Relaxed point defects in TaHf2Ge2 (P4/mbm)

Each is one defect in a periodic cell, named by the atoms that it adds and removes. Nearby atoms may have rearranged, and its site needn't be the most stable one. Unless it was free, the lattice is the bulk crystal's, which may come from another functional.

One Hf vacancy (Ge24Hf23Ta12), relaxed in r2SCAN:
59
Lattice="6.9158 6.9158 0 -6.9158 6.9158 0 0 0 11.2024" pbc="T T T"
Ta 0.001 0.011 0.007
Ge 0.918 2.595 0.035
Ta -3.447 3.459 0.007
Ge -0.862 4.376 0.035
Ge 2.455 5.913 0.163
Hf -1.214 2.244 1.867
Hf -2.258 5.733 1.867
Hf 4.656 5.705 1.867
Hf -4.641 8.115 1.867
Hf 2.247 8.113 1.867
Hf -1.201 9.172 1.867
Hf 1.203 11.577 1.867
Ge 2.455 5.913 3.571
Ta 0.001 0.011 3.727
Ge 0.918 2.595 3.699
Ta -3.447 3.459 3.727
Ge -0.862 4.376 3.699
Ge -4.358 6.015 3.738
Ge -2.555 7.818 3.748
Ge 4.33 7.788 3.74
Ge 0.903 9.475 3.737
Ge -0.898 11.277 3.737
Ta 0.001 6.93 3.752
Ta -3.444 10.374 3.752
Hf -1.185 2.273 5.575
Hf 1.21 4.668 5.595
Hf -2.26 5.703 5.596
Hf 4.645 5.723 5.589
Hf -4.671 8.113 5.596
Hf 2.265 8.103 5.589
Hf -1.194 9.179 5.619
Hf 1.199 11.573 5.597
Ta 0 0.001 7.468
Ge 0.899 2.56 7.468
Ta -3.457 3.458 7.468
Ge -0.898 4.357 7.468
Ge -4.359 6.015 7.468
Ge 2.564 6.022 7.468
Ta -0.002 6.922 7.468
Ge -2.565 7.809 7.468
Ge 4.372 7.83 7.468
Ge 0.916 9.473 7.468
Ta -3.452 10.372 7.468
Ge -0.901 11.29 7.468
Hf 1.21 4.668 9.342
Hf -2.26 5.703 9.34
Hf 4.645 5.723 9.347
Hf -4.671 8.113 9.34
Hf 2.265 8.103 9.347
Hf -1.194 9.179 9.317
Hf 1.199 11.573 9.339
Hf -1.185 2.273 9.362
Ge -4.358 6.015 11.199
Ta 0.001 6.93 11.184
Ge -2.555 7.818 11.189
Ge 4.33 7.788 11.197
Ge 0.903 9.475 11.2
Ta -3.444 10.374 11.184
Ge -0.898 11.277 11.2

One Ta vacancy (Ge24Hf24Ta11), relaxed in r2SCAN:
59
Lattice="6.9158 6.9158 0 -6.9158 6.9158 0 0 0 11.2024" pbc="T T T"
Ge 0.886 2.539 0
Ta -3.458 3.458 0
Ta 3.458 3.458 0
Ge -0.887 4.355 0
Ge -4.377 6.03 0
Ge 2.561 6.029 0
Ta 0 6.916 0
Ge -2.561 7.802 0
Ge 4.377 7.801 0
Ge 0.887 9.476 0
Ge -0.886 11.292 0
Hf -1.197 2.265 1.866
Hf 1.202 4.659 1.851
Hf -2.257 5.714 1.851
Hf 4.651 5.719 1.866
Hf -4.651 8.113 1.866
Hf 2.257 8.118 1.851
Hf -1.202 9.173 1.851
Hf 1.197 11.567 1.866
Ge 0.901 2.551 3.735
Ta -3.458 3.458 3.699
Ta 3.458 3.458 3.699
Ge -0.901 4.359 3.725
Ge -4.364 6.015 3.735
Ge 2.557 6.015 3.725
Ta 0 6.916 3.725
Ge -2.557 7.816 3.725
Ge 4.364 7.816 3.735
Ge 0.901 9.473 3.725
Ge -0.901 11.28 3.735
Ta 0 0 3.863
Hf -1.204 2.276 5.601
Hf 1.199 4.661 5.601
Hf -2.255 5.717 5.601
Hf 4.639 5.712 5.601
Hf -4.639 8.12 5.601
Hf 2.255 8.115 5.601
Hf -1.199 9.171 5.601
Hf 1.204 11.555 5.601
Ta 0 0 7.339
Ge 0.901 2.551 7.467
Ta -3.458 3.458 7.503
Ta 3.458 3.458 7.503
Ge -0.901 4.359 7.478
Ge -4.364 6.015 7.467
Ge 2.557 6.015 7.478
Ta 0 6.916 7.477
Ge -2.557 7.816 7.478
Ge 4.364 7.816 7.467
Ge 0.901 9.473 7.478
Ge -0.901 11.28 7.467
Hf -1.197 2.265 9.336
Hf 4.651 5.719 9.336
Hf -4.651 8.113 9.336
Hf 1.197 11.567 9.336
Hf 1.202 4.659 9.352
Hf -2.257 5.714 9.352
Hf 2.257 8.118 9.352
Hf -1.202 9.173 9.352

One Ge vacancy (Ge23Hf24Ta12), relaxed in r2SCAN:
59
Lattice="6.9158 6.9158 0 -6.9158 6.9158 0 0 0 11.2024" pbc="T T T"
Ge 0.906 2.557 0
Ta -3.459 3.459 0
Ta 3.444 3.458 0
Ge -0.901 4.364 0
Ge -4.36 6.014 0
Ta -6.915 6.915 0
Ta 0 6.902 0
Ge 4.271 7.729 0
Ge -2.551 7.823 0
Ge 0.898 9.457 0
Ge -0.917 11.271 0
Hf -1.207 2.251 1.826
Hf 1.226 4.683 1.798
Hf -2.265 5.718 1.857
Hf 4.658 5.718 1.855
Hf -4.655 8.109 1.857
Hf 2.26 8.116 1.855
Hf -1.196 9.178 1.867
Hf 1.197 11.571 1.86
Ge 0.902 2.569 3.714
Ta 3.459 3.461 3.721
Ge -0.889 4.36 3.714
Ge -4.359 6.015 3.736
Ge 2.561 6.019 3.697
Ta 0.003 6.917 3.721
Ta 6.91 6.915 3.713
Ge -2.554 7.82 3.731
Ge 4.369 7.827 3.734
Ge 0.906 9.47 3.732
Ta 3.458 10.368 3.713
Ge -0.904 11.279 3.732
Hf -1.187 2.271 5.601
Hf 1.206 4.664 5.601
Hf -2.244 5.72 5.601
Hf 4.652 5.727 5.601
Hf -4.653 8.129 5.601
Hf 2.269 8.11 5.601
Hf -1.195 9.179 5.601
Hf 1.199 11.572 5.601
Ge 0.902 2.569 7.489
Ta 3.459 3.461 7.481
Ge -0.889 4.36 7.489
Ge -4.359 6.015 7.466
Ge 2.561 6.019 7.505
Ta 0.003 6.917 7.481
Ta 6.91 6.915 7.489
Ge -2.554 7.82 7.472
Ge 4.369 7.827 7.469
Ge 0.906 9.47 7.47
Ta 3.458 10.368 7.489
Ge -0.904 11.279 7.47
Hf -2.265 5.718 9.345
Hf 4.658 5.718 9.347
Hf -4.655 8.109 9.345
Hf 2.26 8.116 9.347
Hf -1.196 9.178 9.335
Hf 1.197 11.571 9.342
Hf -1.207 2.251 9.376
Hf 1.226 4.683 9.404
